Relaxed surfaces of CaO (Fm-3m)

Miller indices refer to the conventional cell with roughly a = 4.8 Å. A slab's termination, or an adsorbate's site, needn't be the most stable one. Unless it was free, the lattice is the bulk crystal's, which may come from another functional.

A (100) slab (3 Ca and 3 O atoms), relaxed in RPBE:
6
Lattice="3.4575 0 0 0 3.4575 0 0 0 19.9097" pbc="T T F"
Ca 0 0 7.548
O 1.729 1.729 7.557
O 0 0 9.955
Ca 1.729 1.729 9.955
Ca 0 0 12.362
O 1.729 1.729 12.353

A (100) slab with H added as an adsorbate (12 Ca, 1 H and 12 O atoms, net moment 0.8 μB), relaxed in RPBE with the first 16 atoms held:
25
Lattice="6.9151 0 0 0 6.9151 0 0 0 19.9097" pbc="T T F"
Ca 0 0 6.298
Ca 3.458 0 6.298
O 1.729 1.729 6.307
O 5.186 1.729 6.307
Ca 0 3.458 6.298
Ca 3.458 3.458 6.298
O 1.729 5.186 6.307
O 5.186 5.186 6.307
O 0 0 8.705
O 3.458 0 8.705
Ca 1.729 1.729 8.705
Ca 5.186 1.729 8.705
O 0 3.458 8.705
O 3.458 3.458 8.705
Ca 1.729 5.186 8.705
Ca 5.186 5.186 8.705
O 5.186 1.729 11.055
O 1.729 5.186 11.055
O 5.186 5.186 11.095
O 1.728 1.728 11.162
Ca 3.521 3.521 11.169
Ca 6.853 3.52 11.168
Ca 3.52 6.853 11.169
Ca 6.853 6.853 11.168
H 1.731 1.73 12.165

A (100) slab with H2O added as an adsorbate (16 Ca, 2 H and 17 O atoms), relaxed in r2SCAN with the first 8 atoms held:
35
Lattice="6.7806 0 0 0 6.7806 0 0 0 22.2119" pbc="T T F"
Ca 3.389 0 6.29
Ca 6.78 0.002 6.291
O 1.692 1.697 6.314
O 5.083 1.7 6.314
Ca 3.388 3.391 6.289
Ca 6.778 3.393 6.289
O 1.692 5.09 6.313
O 5.08 5.087 6.313
O 3.389 0.002 8.63
O 6.779 0.002 8.646
O 0.004 3.392 8.64
O 3.383 3.392 8.646
Ca 1.693 1.699 8.653
Ca 5.084 1.704 8.661
Ca 1.693 5.085 8.655
Ca 5.084 5.08 8.658
Ca 0.008 0.003 11.016
Ca 3.378 0.001 11.045
Ca 3.362 3.393 11.046
O 1.689 1.687 11.089
O 5.087 1.712 11.061
Ca 0.025 3.391 11.087
O 1.687 5.097 11.081
O 5.09 5.073 11.062
O 3.462 0.001 13.305
O 6.641 0.008 13.334
Ca 5.035 1.743 13.395
O 0.004 3.391 13.424
O 3.379 3.396 13.418
Ca 5.039 5.045 13.383
Ca 1.764 1.694 13.563
Ca 1.76 5.086 13.578
H 0.231 0.006 14.294
O 1.296 0 15.311
H 1.078 0.003 16.244

A (100) slab with H2O added as an adsorbate (16 Ca, 2 H and 17 O atoms), relaxed in r2SCAN with the first 8 atoms held:
35
Lattice="6.7806 0 0 0 6.7806 0 0 0 22.2119" pbc="T T F"
Ca 3.389 0 6.29
Ca 6.78 0.002 6.291
O 1.692 1.697 6.314
O 5.083 1.7 6.314
Ca 3.388 3.391 6.289
Ca 6.778 3.393 6.289
O 1.692 5.09 6.313
O 5.08 5.087 6.313
O 3.388 0.002 8.645
O 6.778 0.001 8.645
O 3.388 3.392 8.64
O 6.778 3.392 8.639
Ca 1.693 1.695 8.657
Ca 5.083 1.694 8.656
Ca 1.693 5.089 8.656
Ca 5.083 5.089 8.656
Ca 3.391 3.391 11.042
Ca 6.775 3.391 11.041
Ca 0 0.002 11.064
Ca 3.385 0.003 11.064
O 1.692 1.696 11.068
O 5.083 1.692 11.072
O 1.693 5.087 11.072
O 5.083 5.09 11.069
Ca 5.083 1.706 13.43
Ca 1.693 1.763 13.444
O 3.39 3.392 13.37
O 6.777 3.392 13.371
Ca 1.692 5.035 13.431
Ca 5.082 5.072 13.432
O 3.414 6.778 13.413
O 6.753 6.777 13.413
H 0.895 0.025 14.869
H 2.497 0.025 14.86
O 1.698 0.08 15.463

A (100) slab with H2O added as an adsorbate (16 Ca, 2 H and 17 O atoms), relaxed in r2SCAN with the first 8 atoms held:
35
Lattice="6.7806 0 0 0 6.7806 0 0 0 22.2119" pbc="T T F"
Ca 3.389 0 6.29
Ca 6.78 0.002 6.291
O 1.692 1.697 6.314
O 5.083 1.7 6.314
Ca 3.388 3.391 6.289
Ca 6.778 3.393 6.289
O 1.692 5.09 6.313
O 5.08 5.087 6.313
O 3.388 0.007 8.64
O 6.778 0.002 8.647
O 3.387 3.386 8.646
O 6.778 3.393 8.63
Ca 1.695 1.696 8.655
Ca 5.081 1.697 8.654
Ca 1.699 5.087 8.66
Ca 5.076 5.087 8.659
Ca 6.778 0.011 11.016
Ca 3.387 3.364 11.046
Ca 6.778 3.38 11.045
Ca 3.387 0.029 11.088
O 1.683 1.69 11.086
O 5.092 1.69 11.085
O 1.707 5.092 11.063
O 5.068 5.092 11.063
O 6.778 3.464 13.304
O 6.778 6.644 13.338
O 3.388 0.006 13.425
O 3.387 3.38 13.418
Ca 1.737 5.037 13.388
Ca 5.037 5.037 13.388
Ca 1.692 1.765 13.573
Ca 5.083 1.764 13.573
H 6.777 0.235 14.291
O 6.777 1.31 15.316
H 6.776 1.091 16.248

A (100) slab with NH3 added as an adsorbate (16 Ca, 3 H, 1 N and 16 O atoms), relaxed in r2SCAN with the first 8 atoms held:
36
Lattice="6.7806 0 0 0 6.7806 0 0 0 22.2119" pbc="T T F"
Ca 3.389 0 6.29
Ca 6.78 0.002 6.291
O 1.692 1.697 6.314
O 5.083 1.7 6.314
Ca 3.388 3.391 6.289
Ca 6.778 3.393 6.289
O 1.692 5.09 6.313
O 5.08 5.087 6.313
O 3.388 0.002 8.645
O 6.779 0.002 8.64
O 3.388 3.392 8.644
O 6.779 3.393 8.641
Ca 1.694 1.697 8.657
Ca 5.082 1.697 8.655
Ca 1.695 5.087 8.655
Ca 5.081 5.087 8.658
Ca 0.003 0.003 11.047
Ca 0.003 3.391 11.047
Ca 3.383 0.006 11.061
O 1.693 1.698 11.067
O 5.081 1.697 11.068
Ca 3.384 3.388 11.062
O 1.697 5.087 11.072
O 5.081 5.088 11.062
Ca 5.098 1.697 13.398
O 3.405 3.405 13.419
O 6.773 3.396 13.385
Ca 1.691 5.088 13.415
Ca 5.094 5.088 13.407
O 3.405 6.768 13.425
O 6.773 6.777 13.38
Ca 1.65 1.698 13.481
H 3.199 0.873 15.46
H 3.203 2.522 15.464
N 2.731 1.698 15.841
H 2.799 1.696 16.849

A (100) slab with NH3 added as an adsorbate (16 Ca, 3 H, 1 N and 16 O atoms), relaxed in r2SCAN with the first 8 atoms held:
36
Lattice="6.7806 0 0 0 6.7806 0 0 0 22.2119" pbc="T T F"
Ca 3.389 0 6.29
Ca 6.78 0.002 6.291
O 1.692 1.697 6.314
O 5.083 1.7 6.314
Ca 3.388 3.391 6.289
Ca 6.778 3.393 6.289
O 1.692 5.09 6.313
O 5.08 5.087 6.313
O 3.388 0.002 8.647
O 6.778 0.002 8.64
O 3.387 3.392 8.64
O 6.778 3.392 8.642
Ca 1.694 1.696 8.657
Ca 5.082 1.696 8.655
Ca 1.694 5.088 8.655
Ca 5.081 5.089 8.659
Ca 0.001 3.389 11.048
Ca 0.003 0.007 11.056
Ca 3.382 0.008 11.064
O 1.694 1.696 11.066
O 5.081 1.695 11.069
Ca 3.382 3.387 11.056
O 1.695 5.089 11.069
O 5.081 5.089 11.064
Ca 5.09 1.704 13.403
O 3.396 3.396 13.391
O 6.772 3.398 13.39
Ca 1.686 5.08 13.403
Ca 5.091 5.08 13.409
O 3.411 6.761 13.443
O 6.774 6.775 13.391
Ca 1.664 1.725 13.496
H 2.931 0.464 15.27
N 2.361 1.04 15.916
H 1.842 0.422 16.527
H 2.988 1.583 16.496

A (100) slab (16 Ca and 16 O atoms), relaxed in r2SCAN with the first 8 atoms held:
32
Lattice="6.7806 0 0 0 6.7806 0 0 0 22.2119" pbc="T T F"
Ca 3.389 0 6.29
Ca 6.78 0.002 6.291
O 1.692 1.697 6.314
O 5.083 1.7 6.314
Ca 3.388 3.391 6.289
Ca 6.778 3.393 6.289
O 1.692 5.09 6.313
O 5.08 5.087 6.313
O 3.388 0.002 8.642
O 6.778 0.002 8.642
O 3.388 3.392 8.642
O 6.778 3.392 8.642
Ca 1.693 1.697 8.657
Ca 5.083 1.697 8.656
Ca 1.693 5.087 8.656
Ca 5.083 5.087 8.656
Ca 3.388 0.002 11.055
Ca 6.778 0.002 11.055
O 1.693 1.697 11.068
O 5.083 1.697 11.068
Ca 3.388 3.393 11.055
Ca 6.778 3.393 11.055
O 1.693 5.087 11.068
O 5.083 5.087 11.068
O 3.388 0.002 13.397
O 6.778 0.002 13.397
Ca 1.692 1.697 13.42
Ca 5.083 1.698 13.421
O 3.388 3.392 13.397
O 6.778 3.392 13.397
Ca 1.692 5.088 13.421
Ca 5.082 5.088 13.421
